Relaxed structures from a DFT study of Mo on an inner site of N in free-standing monolayer MoSi2N4

They can include metastable forms and reference structures, such as a clean host or a free molecule. Learned potentials proposed many of the starting structures, and made any amorphous part.

A slab (Mo37N143Si72, net moment 1 μB), relaxed in HSE06:
252
Lattice="17.2989 0 0 -8.6494 14.9813 0 0 0 23" pbc="T T F"
N 1.452 0.83 7.435
N 0.003 3.339 7.436
N -1.439 5.845 7.445
N -5.749 13.31 7.445
N 4.336 0.832 7.462
N 7.219 0.836 7.48
N 10.101 0.838 7.498
N 12.974 0.832 7.481
N 15.855 0.831 7.454
N 2.888 3.332 7.462
N 5.771 3.331 7.475
N 8.654 3.331 7.487
N 11.536 3.33 7.491
N 14.416 3.332 7.47
N 1.447 5.836 7.462
N 4.329 5.83 7.475
N 7.21 5.827 7.483
N 10.092 5.826 7.487
N 12.976 5.826 7.485
N -2.878 8.331 7.472
N 0.009 8.336 7.47
N 2.891 8.331 7.48
N 5.77 8.326 7.487
N 8.65 8.324 7.487
N 11.534 8.324 7.484
N -4.315 10.82 7.472
N -1.429 10.827 7.475
N 1.455 10.829 7.485
N 4.334 10.826 7.498
N 7.21 10.822 7.491
N 10.092 10.821 7.485
N -2.867 13.318 7.47
N 0.015 13.323 7.485
N 2.894 13.323 7.499
N 5.766 13.317 7.481
N 8.652 13.315 7.47
Si 0.008 1.669 7.926
Si -1.435 4.176 7.937
Si -7.192 14.147 7.937
Si 2.888 1.664 7.956
Si 5.772 1.666 7.97
Si 8.656 1.668 7.985
Si 11.541 1.668 7.993
Si 14.419 1.665 7.963
Si 1.444 4.167 7.956
Si 4.326 4.162 7.968
Si 7.209 4.162 7.979
Si 10.094 4.162 7.985
Si 12.978 4.162 7.98
Si -2.878 6.666 7.965
Si 0.005 6.668 7.958
Si 2.887 6.663 7.97
Si 5.768 6.659 7.979
Si 8.65 6.659 7.982
Si 11.534 6.659 7.981
Si -4.32 9.158 7.973
Si -1.434 9.163 7.969
Si 1.45 9.163 7.975
Si 4.331 9.159 7.985
Si 7.21 9.157 7.985
Si 10.092 9.156 7.981
Si -5.757 11.653 7.965
Si -2.873 11.655 7.969
Si 0.011 11.658 7.978
Si 2.893 11.658 7.99
Si 5.773 11.658 7.993
Si 8.652 11.656 7.98
Si -4.314 14.148 7.958
Si -1.431 14.152 7.975
Si 1.452 14.154 7.99
Si 4.334 14.154 7.994
Si 7.21 14.152 7.963
N 0.008 1.669 9.651
N 2.886 1.654 9.685
N 5.772 1.664 9.704
N 8.659 1.667 9.72
N 11.557 1.672 9.733
N 14.408 1.651 9.698
N -1.434 4.216 9.664
N 1.433 4.169 9.686
N 4.324 4.161 9.701
N 7.208 4.161 9.714
N 10.095 4.159 9.721
N 12.976 4.151 9.719
N -2.885 6.67 9.7
N 0.003 6.675 9.693
N 2.885 6.664 9.704
N 5.766 6.659 9.714
N 8.647 6.657 9.717
N 11.53 6.655 9.716
N -4.323 9.156 9.708
N -1.437 9.163 9.704
N 1.449 9.165 9.71
N 4.331 9.162 9.72
N 7.207 9.16 9.721
N 10.087 9.155 9.716
N -5.757 11.644 9.7
N -2.874 11.652 9.704
N 0.011 11.659 9.713
N 2.897 11.662 9.725
N 5.785 11.669 9.733
N 8.641 11.659 9.719
N -7.157 14.128 9.664
N -4.309 14.143 9.693
N 7.192 14.15 9.698
N -1.429 14.151 9.71
N 1.457 14.156 9.725
N 4.346 14.162 9.736
Mo -1.437 2.531 10.843
Mo -8.618 14.969 10.843
Mo 5.772 -0.001 10.933
Mo 8.657 0.002 10.948
Mo 1.426 2.488 10.918
Mo 4.32 2.494 10.926
Mo 7.207 2.496 10.943
Mo -2.884 5.009 10.928
Mo 0.002 5.008 10.914
Mo 2.878 4.991 10.926
Mo 5.761 4.991 10.941
Mo 8.648 4.992 10.948
Mo -4.325 7.494 10.938
Mo -1.44 7.499 10.931
Mo 1.443 7.496 10.933
Mo 4.323 7.491 10.943
Mo 7.205 7.49 10.948
Mo 10.088 7.489 10.945
Mo -5.763 9.986 10.938
Mo -2.879 9.99 10.937
Mo 0.005 9.993 10.94
Mo 2.889 9.993 10.948
Mo -7.195 12.476 10.928
Mo -4.317 12.482 10.931
Mo -1.435 12.486 10.94
Mo -5.753 14.976 10.914
Mo 11.549 0.008 10.961
Mo 14.452 0.021 10.964
Mo 10.1 2.498 10.955
Mo 13.005 2.501 10.972
Mo 11.535 4.991 10.95
Mo 5.771 9.995 10.955
Mo 8.649 9.991 10.95
Mo 1.451 12.49 10.95
Mo 4.34 12.495 10.961
Mo 7.227 12.509 10.972
N 2.862 1.651 12.138
N 1.419 4.15 12.138
N -1.438 4.17 12.134
N -7.198 14.148 12.134
N 5.757 1.661 12.166
N 8.649 1.665 12.178
N 11.548 1.669 12.19
N 4.311 4.153 12.164
N 7.201 4.158 12.175
N 10.09 4.161 12.182
N 12.987 4.168 12.183
N -2.883 6.665 12.165
N 0 6.661 12.156
N 2.875 6.653 12.166
N 5.759 6.654 12.175
N 8.646 6.656 12.178
N 11.532 6.659 12.174
N -4.323 9.156 12.17
N -1.44 9.158 12.168
N 1.442 9.156 12.171
N 4.325 9.154 12.178
N 7.207 9.155 12.182
N 10.091 9.155 12.174
N -5.761 11.649 12.165
N -2.88 11.653 12.168
N 0.004 11.654 12.174
N 2.889 11.656 12.182
N 5.777 11.663 12.19
N 8.661 11.66 12.183
N -4.322 14.148 12.156
N -1.44 14.149 12.171
N 1.448 14.153 12.182
N 4.347 14.162 12.192
N 14.605 1.655 12.278
N 7.294 14.318 12.278
Mo -0.46 1.399 12.896
Si 2.816 1.655 13.854
Si 5.733 1.659 13.9
Si 8.629 1.663 13.912
Si 11.514 1.668 13.922
Si -1.457 4.133 13.869
Si 1.399 4.109 13.854
Si 4.296 4.145 13.898
Si 7.188 4.154 13.909
Si 10.077 4.161 13.916
Si 12.961 4.167 13.919
Si -0.008 6.639 13.89
Si 2.861 6.633 13.9
Si 5.75 6.645 13.909
Si -2.887 6.653 13.899
Si 8.639 6.652 13.912
Si 11.525 6.659 13.908
Si -1.445 9.149 13.902
Si 1.433 9.143 13.905
Si 4.313 9.139 13.912
Si 7.2 9.143 13.916
Si 10.088 9.149 13.908
Si -4.327 9.154 13.904
Si -0.006 11.649 13.908
Si 2.876 11.644 13.915
Si 5.76 11.635 13.921
Si 8.647 11.638 13.919
Si -5.773 11.652 13.899
Si -2.89 11.652 13.902
Si -7.24 14.149 13.869
Si -1.456 14.148 13.905
Si 1.431 14.147 13.915
Si 4.316 14.144 13.925
Si -4.346 14.152 13.89
Si 14.407 1.663 14.052
Si 7.203 14.143 14.052
N 1.318 0.852 14.312
N -0.045 3.212 14.313
N 4.277 0.834 14.382
N 7.183 0.832 14.402
N 10.074 0.832 14.412
N 12.947 0.828 14.434
N 2.844 3.307 14.381
N 5.742 3.322 14.4
N 8.634 3.327 14.41
N 11.52 3.332 14.416
N 14.397 3.345 14.447
N -1.45 5.802 14.381
N 1.419 5.783 14.382
N 4.306 5.809 14.4
N 7.196 5.819 14.407
N 10.083 5.826 14.409
N 12.967 5.831 14.405
N -2.886 8.318 14.4
N -0.007 8.306 14.396
N 2.87 8.302 14.402
N 5.757 8.311 14.41
N 8.645 8.317 14.409
N 11.53 8.322 14.404
N -4.331 10.82 14.4
N -1.448 10.816 14.401
N 1.434 10.811 14.406
N 4.316 10.806 14.412
N 7.204 10.808 14.415
N 10.091 10.811 14.405
N -5.791 13.322 14.381
N -2.901 13.319 14.396
N -0.012 13.315 14.406
N 2.874 13.312 14.413
N 5.749 13.296 14.433
N 8.654 13.293 14.447
N 15.794 0.796 14.718
Si 0.059 1.699 15.565

A slab (Mo37N143Si72, charge -1), relaxed in r2SCAN+rVV10:
252
Lattice="17.3378 0 0 -8.6689 15.015 0 0 0 23" pbc="T T F"
N 1.452 0.832 7.432
N 15.891 0.833 7.443
N 0.002 3.344 7.432
N -1.444 5.854 7.433
N -5.766 13.341 7.434
N 4.341 0.834 7.451
N 7.231 0.836 7.464
N 10.12 0.838 7.477
N 13 0.832 7.459
N 2.891 3.338 7.454
N 5.781 3.338 7.461
N 8.671 3.338 7.468
N 11.56 3.336 7.471
N 14.447 3.339 7.454
N 1.448 5.845 7.451
N 4.336 5.841 7.461
N 7.224 5.84 7.465
N 10.114 5.839 7.467
N 13.004 5.839 7.467
N -2.887 8.348 7.455
N 2.895 8.347 7.464
N 5.781 8.343 7.468
N 8.668 8.342 7.467
N 11.559 8.342 7.465
N 0.006 8.352 7.455
N -4.328 10.844 7.455
N -1.436 10.85 7.458
N 4.34 10.848 7.477
N 7.224 10.846 7.471
N 10.113 10.845 7.467
N 1.453 10.851 7.466
N -2.878 13.347 7.455
N 2.895 13.35 7.475
N 5.776 13.346 7.459
N 8.67 13.345 7.454
N 0.009 13.351 7.466
Si 0.005 1.671 7.937
Si -1.44 4.181 7.939
Si -7.213 14.18 7.94
Si 2.89 1.667 7.959
Si 5.781 1.668 7.962
Si 8.673 1.67 7.972
Si 11.566 1.669 7.978
Si 14.45 1.668 7.956
Si 1.443 4.172 7.959
Si 4.332 4.17 7.962
Si 7.223 4.17 7.967
Si 10.116 4.17 7.971
Si 13.008 4.169 7.969
Si -2.885 6.678 7.955
Si 0.002 6.679 7.952
Si 2.89 6.675 7.962
Si 5.778 6.673 7.967
Si 8.668 6.673 7.968
Si 11.56 6.673 7.968
Si -4.331 9.178 7.961
Si -1.44 9.181 7.959
Si 1.45 9.181 7.964
Si 4.338 9.179 7.972
Si 7.224 9.178 7.971
Si 10.114 9.177 7.968
Si -5.773 11.68 7.956
Si -2.883 11.681 7.959
Si 0.007 11.683 7.966
Si 2.896 11.683 7.975
Si 5.784 11.685 7.978
Si 8.669 11.683 7.97
Si -4.328 14.18 7.952
Si -1.438 14.183 7.964
Si 1.452 14.184 7.975
Si 4.34 14.184 7.976
Si 7.224 14.183 7.956
N 0.005 1.672 9.657
N 2.89 1.656 9.684
N 5.782 1.667 9.693
N 8.675 1.669 9.704
N 11.578 1.674 9.714
N 14.436 1.652 9.682
N -1.439 4.22 9.66
N 1.434 4.178 9.684
N 4.332 4.17 9.692
N 7.223 4.169 9.699
N 10.116 4.168 9.703
N 13.004 4.161 9.704
N -2.892 6.685 9.687
N 0.002 6.688 9.683
N 2.89 6.677 9.693
N 5.777 6.674 9.699
N 8.666 6.672 9.699
N 11.556 6.67 9.699
N -4.333 9.177 9.693
N -1.442 9.183 9.691
N 1.449 9.184 9.696
N 4.338 9.181 9.703
N 7.222 9.18 9.703
N 10.109 9.176 9.699
N -5.771 11.671 9.687
N -2.882 11.678 9.691
N 0.007 11.683 9.698
N 2.898 11.685 9.707
N 5.794 11.693 9.714
N 8.66 11.685 9.704
N -7.179 14.162 9.66
N -4.322 14.176 9.683
N -1.436 14.181 9.696
N 1.455 14.185 9.707
N 4.344 14.187 9.712
N 7.203 14.178 9.682
Mo 8.673 0.001 10.946
Mo -1.443 2.522 10.859
Mo 1.427 2.493 10.941
Mo 4.328 2.498 10.933
Mo 7.223 2.501 10.943
Mo -2.891 5.018 10.929
Mo -0.001 5.017 10.923
Mo 2.882 5.003 10.932
Mo 5.774 5.002 10.941
Mo 8.667 5.003 10.945
Mo 11.561 5.002 10.947
Mo -4.335 7.511 10.937
Mo -1.444 7.515 10.933
Mo 1.445 7.512 10.936
Mo 4.332 7.508 10.943
Mo 7.221 7.507 10.945
Mo 10.111 7.506 10.942
Mo -5.777 10.009 10.937
Mo -2.887 10.012 10.937
Mo 0.003 10.014 10.94
Mo 2.892 10.014 10.946
Mo 8.667 10.014 10.947
Mo -7.213 12.505 10.93
Mo -4.328 12.51 10.933
Mo -1.44 12.513 10.94
Mo 1.451 12.516 10.948
Mo -8.652 15.008 10.859
Mo -5.77 15.009 10.923
Mo -2.886 15.013 10.936
Mo 11.57 0.005 10.956
Mo 14.473 0.014 10.955
Mo 10.121 2.502 10.95
Mo 13.032 2.503 10.969
Mo 5.782 10.017 10.95
Mo 4.344 12.52 10.956
Mo 7.239 12.537 10.969
N -1.446 4.179 12.148
N -7.218 14.177 12.149
N 2.871 1.652 12.168
N 5.773 1.664 12.182
N 8.668 1.668 12.19
N 11.569 1.671 12.198
N 1.421 4.164 12.168
N 4.324 4.165 12.18
N 7.218 4.168 12.187
N 10.112 4.17 12.191
N 13.013 4.176 12.195
N -2.892 6.68 12.178
N -0.001 6.678 12.174
N 2.883 6.671 12.182
N 5.774 6.67 12.187
N 8.665 6.671 12.188
N 11.557 6.674 12.184
N -4.334 9.177 12.183
N -1.444 9.179 12.182
N 1.444 9.177 12.186
N 4.334 9.176 12.19
N 7.222 9.175 12.191
N 10.113 9.174 12.184
N -5.775 11.674 12.178
N -2.887 11.678 12.182
N 0.002 11.68 12.187
N 2.893 11.681 12.193
N 5.787 11.687 12.198
N 8.678 11.685 12.196
N -4.331 14.178 12.174
N -1.444 14.18 12.186
N 1.448 14.183 12.193
N 4.35 14.19 12.199
N 14.614 1.651 12.272
N 7.292 14.333 12.272
Mo -0.452 1.408 12.98
Si 2.833 1.662 13.888
Si 5.753 1.662 13.915
Si 8.655 1.666 13.923
Si 11.55 1.671 13.93
Si -1.448 4.11 13.882
Si 1.411 4.126 13.888
Si 4.313 4.159 13.912
Si 7.209 4.165 13.92
Si 10.104 4.17 13.924
Si 12.994 4.177 13.932
Si -0.011 6.649 13.908
Si -2.887 6.662 13.912
Si 2.871 6.654 13.915
Si 5.766 6.664 13.919
Si 8.661 6.669 13.92
Si 11.554 6.674 13.917
Si -4.336 9.175 13.916
Si -1.448 9.169 13.916
Si 1.437 9.165 13.919
Si 4.325 9.166 13.923
Si 7.218 9.168 13.924
Si 10.112 9.172 13.917
Si -5.788 11.687 13.912
Si -2.897 11.679 13.916
Si -0.006 11.675 13.921
Si 2.886 11.675 13.926
Si 5.777 11.67 13.93
Si 8.669 11.668 13.932
Si -7.278 14.208 13.882
Si -4.362 14.184 13.909
Si -1.458 14.18 13.919
Si 1.439 14.18 13.926
Si 4.337 14.183 13.933
Si 14.464 1.677 14.052
Si 7.239 14.19 14.051
N 4.302 0.837 14.406
N 7.208 0.833 14.418
N 10.102 0.834 14.425
N 12.985 0.836 14.439
N 1.367 0.855 14.388
N -0.02 3.26 14.388
N 2.867 3.324 14.405
N 5.763 3.332 14.416
N 8.657 3.335 14.422
N 11.546 3.34 14.427
N -1.453 5.808 14.391
N 1.431 5.811 14.406
N 4.322 5.828 14.416
N 7.215 5.834 14.42
N 10.107 5.839 14.42
N 12.995 5.847 14.418
N -2.892 8.336 14.414
N -0.007 8.326 14.414
N 2.88 8.328 14.418
N 5.772 8.332 14.422
N 8.666 8.337 14.42
N 11.556 8.34 14.417
N -4.341 10.845 14.415
N -1.451 10.841 14.417
N 1.439 10.837 14.421
N 4.329 10.835 14.424
N 7.22 10.832 14.427
N 10.116 10.833 14.419
N -2.907 13.348 14.414
N -0.009 13.345 14.421
N 2.886 13.345 14.425
N 5.771 13.33 14.439
N -5.811 13.355 14.392
N 14.422 3.36 14.47
N 8.675 13.313 14.47
N 15.81 0.786 14.762
Si 0.091 1.721 15.568

A slab (Mo37N143Si72, charge -1, net moment 2 μB), relaxed in r2SCAN+rVV10:
252
Lattice="17.3378 0 0 -8.6689 15.015 0 0 0 23" pbc="T T F"
N 1.454 0.829 7.423
N 4.343 0.832 7.44
N 13.001 0.829 7.447
N 15.892 0.828 7.434
N 0.003 3.342 7.429
N 2.891 3.337 7.448
N 1.446 5.845 7.443
N -1.443 5.853 7.429
N 0.003 8.349 7.448
N -4.328 10.841 7.448
N -5.767 13.339 7.428
N -2.88 13.346 7.447
N 5.773 13.34 7.441
N 8.671 13.341 7.443
N 7.232 0.836 7.455
N 10.121 0.836 7.467
N 5.782 3.337 7.454
N 8.673 3.337 7.461
N 11.564 3.335 7.466
N 14.451 3.335 7.452
N 4.335 5.839 7.453
N 7.226 5.838 7.457
N 10.116 5.836 7.46
N 13.007 5.835 7.463
N -2.887 8.345 7.452
N 2.891 8.344 7.453
N 5.78 8.34 7.456
N 8.67 8.339 7.456
N 11.561 8.338 7.457
N -1.439 10.847 7.45
N 1.448 10.847 7.454
N 4.334 10.842 7.456
N 7.224 10.841 7.454
N 10.116 10.84 7.451
N 0.007 13.349 7.456
N 2.891 13.346 7.46
Si 0.007 1.666 7.93
Si 2.892 1.664 7.95
Si 14.452 1.661 7.95
Si -1.438 4.18 7.934
Si 0.002 6.678 7.947
Si -5.774 11.678 7.946
Si -7.214 14.178 7.936
Si -4.329 14.179 7.944
Si 7.222 14.176 7.942
Si 5.781 1.667 7.952
Si 8.674 1.669 7.963
Si 11.568 1.666 7.968
Si 1.444 4.173 7.952
Si 4.333 4.169 7.955
Si 7.225 4.169 7.959
Si 10.119 4.168 7.964
Si 13.011 4.166 7.966
Si -2.884 6.676 7.953
Si 2.889 6.674 7.954
Si 5.778 6.671 7.957
Si 8.67 6.671 7.959
Si 11.562 6.67 7.962
Si -4.331 9.176 7.955
Si -1.441 9.179 7.953
Si 1.447 9.179 7.954
Si 4.335 9.175 7.957
Si 7.224 9.174 7.957
Si 10.116 9.174 7.957
Si -2.885 11.679 7.951
Si 0.004 11.681 7.956
Si 2.892 11.679 7.959
Si 5.779 11.677 7.956
Si 8.67 11.677 7.954
Si -1.439 14.182 7.955
Si 1.45 14.182 7.963
Si 4.338 14.179 7.96
N 0.013 1.664 9.65
N 14.437 1.639 9.675
N 2.898 1.652 9.673
N 5.785 1.667 9.684
N 8.677 1.669 9.695
N 11.58 1.672 9.704
N -1.433 4.232 9.656
N 1.436 4.19 9.677
N 4.333 4.171 9.686
N 7.226 4.169 9.691
N 10.121 4.167 9.697
N 13.013 4.16 9.701
N -2.889 6.681 9.686
N 0.001 6.69 9.68
N 2.889 6.678 9.685
N 5.778 6.671 9.689
N 8.67 6.669 9.691
N 11.561 6.667 9.693
N -4.333 9.176 9.686
N -1.443 9.183 9.685
N 1.446 9.183 9.687
N 4.333 9.175 9.689
N 7.223 9.172 9.689
N 10.114 9.171 9.688
N -5.772 11.671 9.678
N -2.884 11.678 9.683
N 0.004 11.682 9.688
N 2.89 11.68 9.691
N 5.776 11.674 9.689
N 8.666 11.672 9.685
N -7.182 14.164 9.657
N -4.324 14.176 9.676
N -1.438 14.182 9.687
N 1.452 14.184 9.696
N 4.337 14.18 9.696
N 7.189 14.159 9.667
Mo -1.427 2.531 10.833
Mo 5.782 -0.001 10.927
Mo 8.673 0.001 10.937
Mo 11.568 0.001 10.943
Mo 1.436 2.508 10.923
Mo 4.333 2.499 10.922
Mo 7.225 2.5 10.934
Mo 10.125 2.501 10.942
Mo -2.884 5.015 10.933
Mo 0.004 5.023 10.924
Mo 2.885 5.007 10.929
Mo 5.776 5.002 10.933
Mo 8.671 5.001 10.937
Mo 11.566 4.999 10.942
Mo -4.333 7.51 10.933
Mo -1.444 7.516 10.93
Mo 1.445 7.515 10.93
Mo 4.332 7.507 10.933
Mo 7.223 7.504 10.934
Mo 10.114 7.504 10.934
Mo -5.778 10.008 10.929
Mo -2.888 10.013 10.931
Mo 0.001 10.015 10.932
Mo 2.889 10.012 10.935
Mo 5.777 10.007 10.934
Mo 8.668 10.007 10.932
Mo -7.218 12.505 10.917
Mo -4.331 12.511 10.925
Mo -1.442 12.514 10.932
Mo 1.447 12.514 10.937
Mo 4.335 12.511 10.938
Mo 7.219 12.506 10.936
Mo -5.774 15.01 10.915
Mo 5.798 15.004 10.94
Mo 8.664 14.983 10.868
Mo 13.037 2.496 10.958
N -7.225 14.179 12.148
N 2.876 1.659 12.154
N 5.776 1.665 12.174
N 8.671 1.668 12.181
N 11.574 1.667 12.189
N -1.426 4.173 12.172
N 1.424 4.175 12.175
N 4.327 4.166 12.173
N 7.222 4.168 12.179
N 10.117 4.169 12.184
N 13.019 4.169 12.19
N -2.889 6.682 12.177
N 0 6.684 12.173
N 2.886 6.675 12.176
N 5.776 6.67 12.177
N 8.668 6.671 12.179
N 11.56 6.673 12.179
N -4.334 9.179 12.176
N -1.445 9.182 12.177
N 1.444 9.18 12.178
N 4.332 9.174 12.179
N 7.223 9.172 12.177
N 10.114 9.174 12.175
N -5.778 11.677 12.17
N -2.889 11.681 12.175
N 0 11.681 12.179
N 2.889 11.678 12.181
N 5.776 11.674 12.181
N 8.671 11.677 12.174
N -4.334 14.18 12.166
N -1.445 14.181 12.177
N 1.447 14.182 12.182
N 4.341 14.181 12.185
N 7.237 14.201 12.208
N 14.613 1.642 12.252
Mo -0.368 1.588 12.897
Si 2.838 1.674 13.872
Si 5.756 1.667 13.906
Si 8.659 1.668 13.914
Si 11.555 1.67 13.919
Si 1.414 4.145 13.901
Si -1.446 4.154 13.917
Si 4.316 4.165 13.905
Si 7.213 4.168 13.911
Si 10.108 4.171 13.917
Si 13 4.175 13.924
Si -2.892 6.676 13.908
Si -0.005 6.668 13.907
Si 2.876 6.666 13.908
Si 5.77 6.669 13.91
Si 8.663 6.672 13.911
Si 11.555 6.677 13.911
Si -4.339 9.182 13.909
Si -1.449 9.179 13.91
Si 1.439 9.175 13.911
Si 4.328 9.172 13.911
Si 7.219 9.174 13.909
Si 10.11 9.178 13.907
Si -5.789 11.69 13.902
Si -2.898 11.685 13.907
Si -0.005 11.681 13.912
Si 2.886 11.678 13.914
Si 5.775 11.675 13.911
Si 8.666 11.677 13.906
Si -7.258 14.202 13.873
Si -4.355 14.191 13.899
Si -1.456 14.184 13.909
Si 1.44 14.182 13.915
Si 4.337 14.18 13.917
Si 14.466 1.672 14.016
Si 7.231 14.192 13.969
N 1.354 0.873 14.348
N 4.303 0.844 14.396
N 7.21 0.837 14.41
N 10.106 0.836 14.416
N 12.994 0.835 14.424
N 2.869 3.331 14.404
N 5.766 3.336 14.409
N 8.66 3.337 14.415
N 11.552 3.339 14.42
N -1.453 5.839 14.403
N 1.436 5.831 14.407
N 4.325 5.835 14.408
N 7.217 5.838 14.412
N 10.109 5.841 14.414
N 12.998 5.847 14.414
N -2.895 8.347 14.41
N -0.006 8.342 14.41
N 2.883 8.338 14.411
N 5.774 8.338 14.411
N 8.665 8.341 14.41
N 11.555 8.345 14.41
N -1.452 10.849 14.411
N 1.439 10.845 14.413
N 4.329 10.839 14.414
N 7.221 10.84 14.41
N 10.111 10.844 14.406
N -4.343 10.852 14.408
N -0.008 13.35 14.413
N 2.885 13.347 14.415
N 5.772 13.336 14.421
N 8.671 13.337 14.427
N -5.803 13.36 14.393
N -2.904 13.354 14.406
N -0.019 3.311 14.462
N 14.434 3.353 14.46
N 15.856 0.799 14.668
Si 0.054 1.686 15.577
